Relaxed structures from a DFT study of P on Ir's site at the 1/2⟨110⟩ 60° dislocation in Ir (Fm-3m)

They can include metastable forms and reference structures, such as a clean host or a free molecule. Learned potentials proposed many of the starting structures, and made any amorphous part.

The defect in the dipole's cell (Ir629P), relaxed in PBEsol with the first 429 atoms held:
630
Lattice="41.2196 0 -0.6772 1.2199 26.5685 0.7014 0 0 8.1259" pbc="T T T"
Ir 34.02 0.874 -0.262
Ir 29.19 1.041 -0.292
Ir 24.336 1.26 -0.314
Ir 35.643 3.057 -0.193
Ir 30.854 3.17 -0.224
Ir 26.027 3.374 -0.24
Ir 32.51 5.323 -0.163
Ir 27.737 5.492 -0.171
Ir 22.82 5.698 -0.175
Ir 40.429 3.069 -0.131
Ir 37.247 5.254 -0.142
Ir 34.148 7.5 -0.118
Ir 38.822 7.468 -0.115
Ir 29.502 7.641 -0.119
Ir 24.94 7.872 -0.109
Ir 20.484 8.04 -0.073
Ir 35.735 9.694 -0.085
Ir 31.114 9.81 -0.072
Ir 26.536 10.019 -0.053
Ir 16.011 7.983 0.024
Ir 21.998 10.23 -0.01
Ir 32.693 11.983 -0.032
Ir 28.119 12.183 -0.007
Ir 23.564 12.403 0.025
Ir 34.266 14.157 0.003
Ir 29.71 14.351 0.036
Ir 17.475 10.246 0.074
Ir 19.005 12.484 0.07
Ir 25.146 14.57 0.064
Ir 15.953 14.682 0.139
Ir 20.551 14.695 0.09
Ir 31.289 16.51 0.081
Ir 26.728 16.74 0.107
Ir 22.118 16.889 0.12
Ir 32.864 18.65 0.14
Ir 12.946 10.178 0.213
Ir 14.444 12.432 0.158
Ir 28.342 18.902 0.157
Ir 23.715 19.074 0.159
Ir 30.177 21.048 0.21
Ir 25.382 21.24 0.206
Ir 11.497 7.925 0.259
Ir 31.897 23.159 0.285
Ir 27.056 23.379 0.269
Ir 28.732 25.497 0.338
Ir 23.893 25.694 0.313
Ir 33.594 25.281 0.363
Ir 2.274 7.549 0.544
Ir 6.922 7.704 0.468
Ir 3.997 3.19 0.607
Ir 0.762 5.301 0.563
Ir 5.506 5.436 0.586
Ir 8.803 3.365 0.669
Ir 10.305 5.602 0.677
Ir 12.145 1.304 0.775
Ir 17.028 1.386 0.948
Ir 13.699 3.519 0.879
Ir 21.9 1.357 1.022
Ir 18.641 3.585 1.041
Ir 36.431 0.846 1.119
Ir 31.609 0.943 1.074
Ir 26.766 1.15 1.052
Ir 33.252 3.097 1.143
Ir 28.447 3.265 1.122
Ir 23.597 3.489 1.104
Ir 15.245 5.711 1.092
Ir 38.034 3.048 1.187
Ir 34.88 5.274 1.2
Ir 39.614 5.263 1.228
Ir 30.131 5.398 1.186
Ir 25.317 5.599 1.183
Ir 20.22 5.746 1.175
Ir 36.484 7.469 1.239
Ir 41.159 7.496 1.235
Ir 31.819 7.558 1.235
Ir 27.206 7.746 1.238
Ir 18.258 8.008 1.315
Ir 22.705 7.995 1.259
Ir 33.421 9.737 1.276
Ir 38.051 9.682 1.26
Ir 28.818 9.905 1.289
Ir 24.265 10.141 1.319
Ir 34.992 11.925 1.309
Ir 30.401 12.073 1.334
Ir 19.733 10.259 1.379
Ir 25.842 12.299 1.363
Ir 21.284 12.469 1.398
Ir 31.987 14.239 1.375
Ir 27.432 14.466 1.405
Ir 22.851 14.649 1.43
Ir 33.558 16.403 1.414
Ir 13.752 7.978 1.495
Ir 15.216 10.219 1.49
Ir 16.726 12.467 1.462
Ir 13.652 14.636 1.533
Ir 18.251 14.704 1.465
Ir 29.015 16.632 1.451
Ir 24.428 16.827 1.468
Ir 15.171 16.891 1.512
Ir 19.802 16.921 1.481
Ir 30.62 18.785 1.506
Ir 26.037 19 1.513
Ir 16.707 19.131 1.51
Ir 21.382 19.122 1.511
Ir 13.537 21.285 1.504
Ir 18.272 21.353 1.531
Ir 15.081 23.522 1.514
Ir 11.82 25.629 1.454
Ir 12.154 12.372 1.579
Ir 32.638 20.94 1.566
Ir 27.77 21.151 1.564
Ir 23.007 21.306 1.554
Ir 29.471 23.274 1.63
Ir 24.653 23.467 1.613
Ir 19.867 23.557 1.579
Ir 16.652 25.742 1.564
Ir 21.483 25.749 1.647
Ir 9.222 7.81 1.74
Ir 10.664 10.097 1.656
Ir 31.159 25.386 1.703
Ir 26.309 25.604 1.682
Ir 1.602 3.119 1.934
Ir 3.131 5.362 1.928
Ir 4.603 7.618 1.871
Ir 6.399 3.274 1.99
Ir 7.892 5.521 1.958
Ir 9.719 1.218 2.072
Ir 11.224 3.461 2.081
Ir 14.583 1.353 2.225
Ir 19.468 1.397 2.347
Ir 16.165 3.555 2.34
Ir 12.782 5.647 2.277
Ir 34.02 0.874 2.447
Ir 29.19 1.041 2.416
Ir 24.336 1.26 2.395
Ir 21.138 3.581 2.435
Ir 35.643 3.057 2.515
Ir 30.854 3.17 2.485
Ir 26.027 3.374 2.469
Ir 32.51 5.323 2.546
Ir 27.737 5.492 2.538
Ir 17.706 5.741 2.507
Ir 22.82 5.698 2.534
Ir 40.429 3.069 2.577
Ir 37.247 5.254 2.567
Ir 34.148 7.5 2.59
Ir 38.822 7.468 2.594
Ir 29.502 7.641 2.589
Ir 24.94 7.872 2.6
Ir 20.484 8.04 2.636
Ir 35.735 9.694 2.624
Ir 31.114 9.81 2.636
Ir 16.011 7.983 2.732
Ir 26.536 10.019 2.656
Ir 21.998 10.23 2.698
Ir 32.693 11.983 2.677
Ir 28.119 12.183 2.702
Ir 23.564 12.403 2.733
Ir 34.266 14.157 2.712
Ir 29.71 14.351 2.745
Ir 17.475 10.246 2.783
Ir 19.005 12.484 2.778
Ir 25.146 14.57 2.772
Ir 15.953 14.682 2.848
Ir 20.551 14.695 2.799
Ir 31.289 16.51 2.79
Ir 26.728 16.74 2.816
Ir 17.486 16.921 2.847
Ir 22.118 16.889 2.828
Ir 32.864 18.65 2.849
Ir 12.946 10.178 2.922
Ir 14.444 12.432 2.867
Ir 28.342 18.902 2.866
Ir 14.371 19.093 2.871
Ir 19.045 19.142 2.863
Ir 23.715 19.074 2.867
Ir 30.177 21.048 2.919
Ir 25.382 21.24 2.915
Ir 15.905 21.333 2.87
Ir 20.639 21.343 2.898
Ir 17.475 23.554 2.904
Ir 14.233 25.7 2.857
Ir 11.497 7.925 2.968
Ir 31.897 23.159 2.993
Ir 27.056 23.379 2.977
Ir 22.258 23.529 2.953
Ir 28.732 25.497 3.046
Ir 23.893 25.694 3.022
Ir 19.07 25.762 2.969
Ir 33.594 25.281 3.072
Ir 6.922 7.704 3.177
Ir 3.997 3.19 3.316
Ir 0.762 5.301 3.272
Ir 5.506 5.436 3.295
Ir 2.274 7.549 3.253
Ir 8.803 3.365 3.377
Ir 10.305 5.602 3.386
Ir 12.145 1.304 3.484
Ir 13.699 3.519 3.587
Ir 17.028 1.386 3.657
Ir 21.9 1.357 3.731
Ir 18.641 3.585 3.749
Ir 36.431 0.846 3.828
Ir 31.609 0.943 3.783
Ir 26.766 1.15 3.761
Ir 28.447 3.265 3.831
Ir 23.597 3.489 3.813
Ir 15.245 5.711 3.801
Ir 38.034 3.048 3.895
Ir 33.252 3.097 3.852
Ir 34.88 5.274 3.908
Ir 39.614 5.263 3.937
Ir 30.131 5.398 3.894
Ir 25.317 5.599 3.892
Ir 20.22 5.746 3.883
Ir 36.484 7.469 3.947
Ir 41.159 7.496 3.944
Ir 31.819 7.558 3.943
Ir 27.206 7.746 3.947
Ir 18.258 8.008 4.023
Ir 22.705 7.995 3.968
Ir 33.421 9.737 3.985
Ir 38.051 9.682 3.968
Ir 28.818 9.905 3.998
Ir 24.265 10.141 4.028
Ir 34.992 11.925 4.018
Ir 30.401 12.073 4.043
Ir 19.733 10.259 4.088
Ir 25.842 12.299 4.071
Ir 21.284 12.469 4.106
Ir 31.987 14.239 4.084
Ir 27.432 14.466 4.114
Ir 22.851 14.649 4.139
Ir 33.558 16.403 4.122
Ir 13.752 7.978 4.203
Ir 15.216 10.219 4.199
Ir 16.726 12.467 4.17
Ir 13.652 14.636 4.241
Ir 18.251 14.704 4.174
Ir 29.015 16.632 4.16
Ir 24.428 16.827 4.177
Ir 15.171 16.891 4.221
Ir 19.802 16.921 4.19
Ir 30.62 18.785 4.215
Ir 26.037 19 4.222
Ir 16.707 19.132 4.218
Ir 21.382 19.122 4.219
Ir 13.537 21.285 4.213
Ir 18.272 21.353 4.239
Ir 15.081 23.522 4.222
Ir 11.82 25.629 4.163
Ir 12.154 12.372 4.288
Ir 32.638 20.94 4.275
Ir 27.77 21.151 4.273
Ir 23.007 21.306 4.263
Ir 29.471 23.274 4.339
Ir 24.653 23.467 4.322
Ir 19.867 23.557 4.287
Ir 16.652 25.742 4.273
Ir 9.222 7.81 4.449
Ir 10.664 10.097 4.365
Ir 31.159 25.386 4.411
Ir 26.309 25.604 4.39
Ir 21.483 25.749 4.355
Ir 1.602 3.119 4.642
Ir 3.131 5.362 4.637
Ir 4.603 7.618 4.579
Ir 6.399 3.274 4.699
Ir 7.892 5.521 4.667
Ir 9.719 1.218 4.78
Ir 11.224 3.461 4.79
Ir 14.583 1.353 4.933
Ir 16.165 3.555 5.048
Ir 12.782 5.647 4.985
Ir 29.19 1.041 5.125
Ir 24.336 1.26 5.103
Ir 19.468 1.397 5.056
Ir 21.138 3.581 5.144
Ir 34.02 0.874 5.156
Ir 35.643 3.057 5.224
Ir 30.854 3.17 5.194
Ir 26.027 3.374 5.178
Ir 27.737 5.492 5.246
Ir 17.706 5.741 5.216
Ir 22.82 5.698 5.243
Ir 40.429 3.069 5.286
Ir 32.51 5.323 5.254
Ir 37.247 5.254 5.275
Ir 34.148 7.5 5.299
Ir 38.822 7.468 5.302
Ir 29.502 7.641 5.298
Ir 24.94 7.872 5.308
Ir 20.484 8.04 5.344
Ir 35.735 9.694 5.333
Ir 31.114 9.81 5.345
Ir 16.011 7.983 5.441
Ir 26.536 10.019 5.365
Ir 21.998 10.23 5.407
Ir 32.693 11.983 5.385
Ir 28.119 12.183 5.411
Ir 23.564 12.403 5.442
Ir 34.266 14.157 5.42
Ir 17.475 10.246 5.492
Ir 19.005 12.484 5.487
Ir 29.71 14.351 5.454
Ir 25.146 14.57 5.481
Ir 20.551 14.695 5.508
Ir 31.289 16.51 5.499
Ir 26.728 16.74 5.525
Ir 22.118 16.889 5.537
Ir 12.946 10.178 5.63
Ir 14.444 12.432 5.576
Ir 15.953 14.682 5.556
Ir 17.486 16.921 5.556
Ir 32.864 18.65 5.557
Ir 28.342 18.902 5.574
Ir 14.371 19.093 5.58
Ir 19.045 19.142 5.572
Ir 23.715 19.074 5.576
Ir 30.177 21.048 5.628
Ir 25.382 21.24 5.623
Ir 15.905 21.333 5.579
Ir 20.639 21.343 5.607
Ir 17.475 23.554 5.613
Ir 14.233 25.7 5.565
Ir 11.497 7.925 5.676
Ir 31.897 23.159 5.702
Ir 27.056 23.379 5.686
Ir 22.258 23.529 5.662
Ir 23.893 25.694 5.73
Ir 19.07 25.762 5.678
Ir 33.594 25.281 5.78
Ir 28.732 25.497 5.755
Ir 6.922 7.704 5.885
Ir 3.997 3.19 6.024
Ir 0.762 5.301 5.981
Ir 5.506 5.436 6.003
Ir 2.274 7.549 5.961
Ir 8.803 3.365 6.086
Ir 10.305 5.602 6.094
Ir 12.145 1.304 6.192
Ir 13.699 3.519 6.296
Ir 17.028 1.386 6.366
Ir 21.9 1.357 6.439
Ir 36.431 0.846 6.537
Ir 31.609 0.943 6.492
Ir 26.766 1.15 6.47
Ir 28.447 3.265 6.539
Ir 23.597 3.489 6.521
Ir 18.641 3.585 6.458
Ir 15.245 5.711 6.509
Ir 38.034 3.048 6.604
Ir 33.252 3.097 6.561
Ir 34.88 5.274 6.617
Ir 39.614 5.263 6.645
Ir 30.131 5.398 6.603
Ir 25.317 5.599 6.6
Ir 20.22 5.746 6.592
Ir 36.484 7.469 6.656
Ir 41.159 7.496 6.652
Ir 31.819 7.558 6.652
Ir 27.206 7.746 6.655
Ir 18.258 8.008 6.732
Ir 22.705 7.995 6.677
Ir 33.421 9.737 6.694
Ir 38.051 9.682 6.677
Ir 28.818 9.905 6.707
Ir 24.265 10.141 6.737
Ir 34.992 11.925 6.726
Ir 19.733 10.259 6.796
Ir 30.401 12.073 6.752
Ir 25.842 12.299 6.78
Ir 21.284 12.469 6.815
Ir 31.987 14.239 6.792
Ir 27.432 14.466 6.823
Ir 22.851 14.649 6.848
Ir 33.558 16.403 6.831
Ir 13.752 7.978 6.912
Ir 15.216 10.219 6.908
Ir 16.726 12.467 6.879
Ir 18.251 14.704 6.882
Ir 29.015 16.632 6.869
Ir 24.428 16.827 6.886
Ir 15.171 16.891 6.929
Ir 19.802 16.921 6.899
Ir 30.62 18.785 6.923
Ir 26.037 19 6.931
Ir 16.707 19.132 6.927
Ir 21.382 19.122 6.928
Ir 13.537 21.285 6.922
Ir 18.272 21.353 6.948
Ir 15.081 23.522 6.931
Ir 11.82 25.629 6.871
Ir 12.154 12.372 6.997
Ir 13.652 14.636 6.95
Ir 32.638 20.94 6.983
Ir 27.77 21.151 6.981
Ir 23.007 21.306 6.971
Ir 29.471 23.274 7.048
Ir 24.653 23.467 7.03
Ir 19.867 23.557 6.996
Ir 16.652 25.742 6.982
Ir 10.664 10.097 7.074
Ir 31.159 25.386 7.12
Ir 26.309 25.604 7.099
Ir 21.483 25.749 7.064
Ir 9.222 7.81 7.158
Ir 3.131 5.362 7.346
Ir 4.603 7.618 7.288
Ir 1.602 3.119 7.351
Ir 6.399 3.274 7.407
Ir 7.892 5.521 7.376
Ir 9.719 1.218 7.489
Ir 11.224 3.461 7.498
Ir 14.583 1.353 7.642
Ir 12.782 5.647 7.694
Ir 19.468 1.397 7.765
Ir 16.165 3.555 7.757
Ir 21.138 3.581 7.852
Ir 17.706 5.741 7.925
Ir 17.486 16.921 8.265
Ir 14.371 19.093 8.289
Ir 19.045 19.142 8.28
Ir 15.905 21.333 8.287
Ir 20.639 21.343 8.316
Ir 17.475 23.554 8.321
Ir 14.233 25.7 8.274
Ir 22.258 23.529 8.371
Ir 19.07 25.762 8.387
Ir 38.846 0.856 -0.198
Ir 40.366 9.703 -0.107
Ir 37.296 11.906 -0.06
Ir 38.832 14.139 -0.045
Ir 35.826 16.355 0.037
Ir 40.361 16.393 -0.045
Ir 37.318 18.582 0.11
Ir 41.954 18.689 0.145
Ir 11.351 14.571 0.226
Ir 35.212 20.877 0.221
Ir 9.859 12.289 0.3
Ir 40.213 20.89 0.267
Ir 36.821 23.02 0.34
Ir 8.376 9.994 0.384
Ir 5.272 12.083 0.446
Ir 6.761 14.385 0.352
Ir 41.758 23.085 0.425
Ir 38.455 25.218 0.422
Ir 3.773 9.811 0.504
Ir 2.179 14.208 0.522
Ir 3.662 16.493 0.469
Ir 2.461 0.944 0.604
Ir 0.672 11.951 0.559
Ir 7.285 1.116 0.677
Ir 39.596 11.922 1.272
Ir 36.548 14.126 1.339
Ir 41.11 14.159 1.266
Ir 2.132 25.265 1.277
Ir 38.09 16.358 1.354
Ir 39.569 18.614 1.422
Ir 3.936 20.897 1.422
Ir 5.472 23.201 1.389
Ir 6.978 25.445 1.382
Ir 35.091 18.575 1.483
P 3.014 18.699 1.483
Ir 12.034 19.036 1.526
Ir 8.79 21.143 1.477
Ir 10.29 23.389 1.455
Ir 9.055 14.486 1.639
Ir 10.545 16.769 1.575
Ir 7.399 18.87 1.595
Ir 37.753 20.861 1.592
Ir 7.566 12.188 1.728
Ir 5.95 16.577 1.7
Ir 39.298 23.049 1.73
Ir 34.336 23.055 1.658
Ir 36.022 25.221 1.744
Ir 6.08 9.891 1.806
Ir 4.469 14.285 1.785
Ir 40.902 25.242 1.828
Ir 0.049 0.881 1.906
Ir 1.461 9.745 1.897
Ir 2.971 12.009 1.866
Ir 1.397 16.383 1.919
Ir 4.868 1.028 1.996
Ir 1.375 20.917 2.364
Ir 38.846 0.855 2.512
Ir 40.365 9.7 2.6
Ir 37.293 11.902 2.647
Ir 38.827 14.135 2.665
Ir 35.825 16.354 2.746
Ir 40.346 16.38 2.655
Ir 3.034 23.069 2.677
Ir 4.547 25.341 2.695
Ir 37.315 18.576 2.813
Ir 41.761 18.658 2.789
Ir 6.393 21.043 2.813
Ir 11.169 21.221 2.846
Ir 7.88 23.296 2.778
Ir 12.689 23.465 2.837
Ir 9.403 25.542 2.771
Ir 11.352 14.571 2.935
Ir 12.856 16.84 2.891
Ir 4.933 18.774 2.933
Ir 9.711 18.962 2.903
Ir 35.205 20.877 2.931
Ir 9.859 12.287 3.008
Ir 8.239 16.687 2.98
Ir 40.183 20.887 2.977
Ir 36.82 23.02 3.049
Ir 8.376 9.991 3.093
Ir 6.76 14.386 3.061
Ir 41.753 23.07 3.141
Ir 38.456 25.217 3.13
Ir 3.774 9.809 3.213
Ir 5.272 12.085 3.151
Ir 2.174 14.197 3.238
Ir 3.657 16.434 3.167
Ir 2.459 0.943 3.312
Ir 0.669 11.942 3.271
Ir 7.29 1.121 3.386
Ir 39.59 11.912 3.981
Ir 36.548 14.125 4.048
Ir 41.106 14.155 3.975
Ir 2.129 25.258 3.984
Ir 38.086 16.355 4.065
Ir 4.007 20.948 4.14
Ir 5.473 23.204 4.097
Ir 6.985 25.45 4.089
Ir 35.099 18.575 4.199
Ir 39.533 18.631 4.157
Ir 12.038 19.036 4.235
Ir 8.785 21.143 4.179
Ir 10.292 23.389 4.162
Ir 9.056 14.485 4.345
Ir 10.546 16.771 4.283
Ir 7.352 18.874 4.271
Ir 37.734 20.859 4.303
Ir 7.568 12.184 4.435
Ir 5.947 16.584 4.395
Ir 39.29 23.042 4.443
Ir 34.336 23.056 4.366
Ir 6.079 9.896 4.519
Ir 4.469 14.274 4.503
Ir 2.812 18.626 4.535
Ir 36.023 25.221 4.453
Ir 40.898 25.236 4.531
Ir 0.048 0.878 4.614
Ir 1.461 9.745 4.607
Ir 2.969 12.001 4.576
Ir 1.386 16.409 4.613
Ir 4.87 1.028 4.704
Ir 1.428 20.917 5.064
Ir 38.845 0.856 5.22
Ir 40.366 9.701 5.31
Ir 37.293 11.903 5.357
Ir 38.828 14.135 5.374
Ir 40.348 16.384 5.368
Ir 41.803 18.643 5.418
Ir 3.037 23.081 5.389
Ir 4.55 25.345 5.402
Ir 35.827 16.356 5.458
Ir 37.332 18.58 5.544
Ir 6.412 21.054 5.521
Ir 7.886 23.303 5.485
Ir 12.687 23.463 5.545
Ir 9.406 25.545 5.479
Ir 11.352 14.57 5.643
Ir 12.856 16.839 5.601
Ir 9.691 18.962 5.599
Ir 35.192 20.877 5.64
Ir 11.163 21.22 5.552
Ir 9.86 12.287 5.718
Ir 8.244 16.677 5.683
Ir 5.094 18.767 5.715
Ir 40.214 20.88 5.69
Ir 8.377 9.992 5.803
Ir 6.766 14.384 5.766
Ir 36.815 23.018 5.758
Ir 41.752 23.075 5.846
Ir 38.456 25.216 5.84
Ir 3.775 9.807 5.923
Ir 5.269 12.098 5.858
Ir 2.176 14.209 5.943
Ir 3.672 16.471 5.854
Ir 2.461 0.944 6.02
Ir 0.67 11.95 5.978
Ir 7.29 1.122 6.094
Ir 39.591 11.914 6.688
Ir 41.108 14.162 6.684
Ir 2.127 25.264 6.692
Ir 36.549 14.127 6.758
Ir 38.095 16.358 6.776
Ir 4.018 20.973 6.824
Ir 5.486 23.209 6.813
Ir 6.988 25.453 6.798
Ir 35.089 18.576 6.905
Ir 39.602 18.628 6.883
Ir 12.025 19.035 6.939
Ir 8.794 21.145 6.892
Ir 10.292 23.389 6.871
Ir 10.545 16.769 6.991
Ir 7.418 18.872 6.986
Ir 37.755 20.864 7.01
Ir 7.565 12.189 7.144
Ir 9.056 14.485 7.056
Ir 5.958 16.569 7.098
Ir 34.336 23.055 7.076
Ir 6.08 9.892 7.222
Ir 4.474 14.275 7.203
Ir 2.863 18.633 7.219
Ir 39.3 23.047 7.15
Ir 36.022 25.222 7.162
Ir 40.9 25.243 7.243
Ir 0.05 0.881 7.324
Ir 1.461 9.745 7.316
Ir 2.97 12.008 7.284
Ir 1.392 16.415 7.334
Ir 4.872 1.03 7.413
Ir 1.461 20.942 7.781
Ir 3.052 23.092 8.103
Ir 4.549 25.349 8.109
Ir 6.417 21.059 8.232
Ir 7.89 23.305 8.196
Ir 9.41 25.547 8.189
Ir 12.856 16.84 8.308
Ir 9.706 18.962 8.324
Ir 11.169 21.221 8.263
Ir 12.687 23.464 8.254
Ir 8.241 16.683 8.396
Ir 5.175 18.757 8.377
